Relaxed surfaces of MnHfO3 (R-3)

Miller indices refer to the conventional cell with roughly a = 5.4 Å, c = 14.5 Å. A slab's termination, or an adsorbate's site, needn't be the most stable one. Unless it was free, the lattice is the bulk crystal's, which may come from another functional.

A (0001) slab (6 Hf, 6 Mn and 18 O atoms), relaxed in r2SCAN+U:
30
Lattice="5.4071 0 0 -2.7035 4.6827 0 0 0 28.6717" pbc="T T F"
Mn 0 0 8.006
O 1.934 0.067 8.381
O 4.382 1.641 8.381
O 1.794 2.975 8.381
Hf 0 3.122 9.293
Hf 2.704 1.561 9.671
O 0.902 1.738 10.655
O -1.649 3.033 10.655
O 0.748 4.595 10.655
Mn 0 0 11.549
Mn 0 3.122 12.332
O 1.617 0.069 13.193
O 4.539 1.366 13.193
O 1.955 3.248 13.193
Hf 2.704 1.561 14.038
Hf 0 0 14.634
O 3.572 0.195 15.478
O 1.086 1.492 15.478
O 3.452 2.996 15.478
Mn 0 3.122 16.339
Mn 2.704 1.561 17.123
O -0.747 1.649 18.017
O 1.649 3.211 18.017
O -0.902 4.505 18.017
Hf 0 0 19
Hf 0 3.122 19.379
O 0.77 1.494 20.291
O -1.794 3.269 20.291
O 1.024 4.602 20.291
Mn 2.704 1.561 20.666

A (10-17) slab (12 Hf, 12 Mn and 36 O atoms), relaxed in r2SCAN+U:
60
Lattice="5.4071 0 0 -2.7035 11.9424 0 0 0 27.1208" pbc="T T F"
O -1.594 8.97 7.633
O 0.854 10.155 8.018
Mn -0.02 11.907 8.386
O -1.984 11.904 8.707
Hf -0.134 8.396 8.834
Hf 2.665 10 8.829
O -0.664 6.475 9.074
O 3.602 1.478 9.333
O 1.808 8.214 9.638
Mn -0.063 4.7 9.936
Mn 2.843 6.46 9.928
O 0.784 2.824 9.956
O -1.091 9.416 10.236
Hf -0.083 0.901 10.42
O 3.373 4.42 10.662
O 1.893 10.918 10.714
Hf 2.606 2.503 10.77
O 1.109 5.773 11.334
O 1.71 0.691 11.404
Mn -0.029 10.744 11.612
Mn 2.668 8.965 11.719
O 3.565 6.96 11.89
O 4.27 1.834 11.979
Hf 2.699 5.095 12.631
O 0.742 8.676 12.56
O 1.954 3.22 12.717
Hf 0.009 6.792 12.708
O -1.613 10.105 13.131
O -0.854 4.93 13.438
Mn -0.045 2.933 13.458
Mn 2.749 1.352 13.664
O 0.855 11.297 13.683
O 1.614 6.123 13.99
O 0.75 1.065 14.404
Hf -0.009 9.436 14.414
Hf 2.709 11.132 14.491
O -0.741 7.552 14.561
O 3.842 2.451 15.143
O 1.843 9.267 15.231
Mn 2.739 7.262 15.403
Mn 0.029 5.483 15.51
O 0.994 3.594 15.717
O -1.109 10.455 15.788
Hf 0.098 1.782 16.351
O 3.514 5.31 16.407
O 2.034 11.808 16.46
Hf 2.787 3.384 16.701
O 1.091 6.811 16.885
O 1.92 1.461 17.165
Mn 2.564 9.767 17.193
Mn 0.063 11.527 17.186
O -1.808 8.013 17.483
O 4.509 2.807 17.788
O 0.664 9.752 18.047
Hf 2.742 6.228 18.293
Hf 0.134 7.831 18.287
O 1.984 4.324 18.413
Mn 0.02 4.32 18.736
O -0.854 6.072 19.103
O 1.594 7.257 19.488
